Relaxed crystal structures

NH4IO4 (I41/a), relaxed in r2SCAN+D4:
{"group": "I4_1/a", "origin": 2, "cell": {"a": 6.02, "c": 12.199}, "sites": [["N", "4a", 0, 0.25, 0.125], ["H", "16f", 0.0316, 0.1156, 0.1742], ["I", "4b", 0, 0.25, 0.625], ["O", "16f", 0.1342, 0.4543, 0.7064]]}

NH4IO3 (R3), relaxed in r2SCAN+D4:
{"group": "R3", "cell": {"a": 6.167, "c": 8.425}, "sites": [["I", "3a", 0, 0, 0], ["O", "9b", 0.2974, 0.185, 0.1012], ["N", "3a", 0, 0, 0.4898], ["H", "3a", 0, 0, 0.6109], ["H", "9b", 0.1603, 0.1584, 0.4525]]}

OH2ICl (Cm), relaxed in r2SCAN+D4:
{"group": "Cm", "cell": {"a": 11.617, "b": 5.094, "c": 4.177, "beta": 123.41}, "sites": [["O", "2a", 0, 0, 0], ["I", "2a", 0.2347, 0, 0.2054], ["Cl", "2a", 0.4788, 0, 0.4101], ["H", "4b", 0.9867, 0.1535, 0.1174]]}

OH2I2 (Cm), relaxed in r2SCAN+D4:
{"group": "Cm", "cell": {"a": 12.092, "b": 5.926, "c": 4.409, "beta": 123.66}, "sites": [["O", "2a", 0, 0, 0], ["I", "2a", 0.2498, 0, 0.2491], ["I", "2a", 0.5127, 0, 0.4872], ["H", "4b", 0.9899, 0.1304, 0.1167]]}

N4H9I3 (R3m), relaxed in r2SCAN+D4:
{"group": "R3m", "cell": {"a": 11.922, "c": 6.208}, "sites": [["N", "3a", 0, 0, 0], ["I", "9b", 0.1948, 0.0974, 0.8714], ["N", "9b", 0.4272, 0.2136, 0.7086], ["H", "9b", 0.4916, 0.2458, 0.8318], ["H", "18c", 0.4439, 0.2905, 0.6158]]}

O2H4I3Cl (Pm), relaxed in r2SCAN+D4:
{"group": "Pm", "cell": {"a": 11.58, "b": 5.555, "c": 4.417, "beta": 123.15}, "sites": [["O", "1a", 0, 0, 0], ["I", "1a", 0.2448, 0, 0.1546], ["I", "1a", 0.5126, 0, 0.331], ["H", "2c", 0.9975, 0.1399, 0.129], ["O", "1b", 0.5102, 0.5, 0.8443], ["I", "1b", 0.7585, 0.5, 0.135], ["Cl", "1b", 1.0072, 0.5, 0.4021], ["H", "2c", 0.4907, 0.6398, -0.0562]]}

HIClO (P-1), relaxed in r2SCAN+D4:
{"group": "P-1", "cell": {"a": 6.234, "b": 8.574, "c": 4.143, "alpha": 57.04, "beta": 89.2, "gamma": 100.7}, "sites": [["O", "2i", 0.0388, 0.1007, 0.8491], ["H", "2i", 0.9389, 0.1568, 0.9238], ["I", "2i", 0.4141, 0.2262, -0.0482], ["Cl", "2i", 0.7848, 0.3343, 0.0185]]}

H2IBrO2 (P1), relaxed in r2SCAN+D4:
{"group": "P1", "cell": {"a": 6.339, "b": 6.492, "c": 5.045, "alpha": 40.5, "beta": 87.5, "gamma": 102.64}, "sites": [["O", "1a", 0.0414, 0.159, 0.803], ["O", "1a", 0.8926, 0.7988, 0.1513], ["H", "1a", 0.9533, 0.2476, 0.8395], ["H", "1a", 0.8478, 0.7752, -0.0092], ["I", "1a", 0.3732, 0.1843, 1.0382], ["Br", "1a", 0.724, 0.2229, 1.2527]]}

H2IBrO2 (P-1), relaxed in r2SCAN+D4:
{"group": "P-1", "cell": {"a": 6.944, "b": 6.689, "c": 5.903, "alpha": 85.27, "beta": 63.52, "gamma": 107.02}, "sites": [["O", "2i", 0.7321, 0.1547, 0.098], ["O", "2i", 0.5681, 0.9357, 0.2266], ["H", "2i", 0.6268, 0.2329, 0.1674], ["H", "2i", 0.6541, 0.8601, 0.1102], ["I", "2i", 0.0256, 0.264, 0.2459], ["Br", "2i", 0.3428, 0.3821, 0.3739]]}

H2IBrO2 (P-1), relaxed in PBE+D3:
{"group": "P-1", "cell": {"a": 6.633, "b": 6.738, "c": 6.284, "alpha": 82.19, "beta": 63.24, "gamma": 103.16}, "sites": [["O", "2i", 0.736, 0.1571, 0.0982], ["O", "2i", 0.5782, 0.9383, 0.2141], ["H", "2i", 0.6174, 0.2314, 0.175], ["H", "2i", 0.6721, 0.8714, 0.0908], ["I", "2i", 0.0262, 0.2609, 0.2436], ["Br", "2i", 0.3467, 0.3855, 0.37]]}
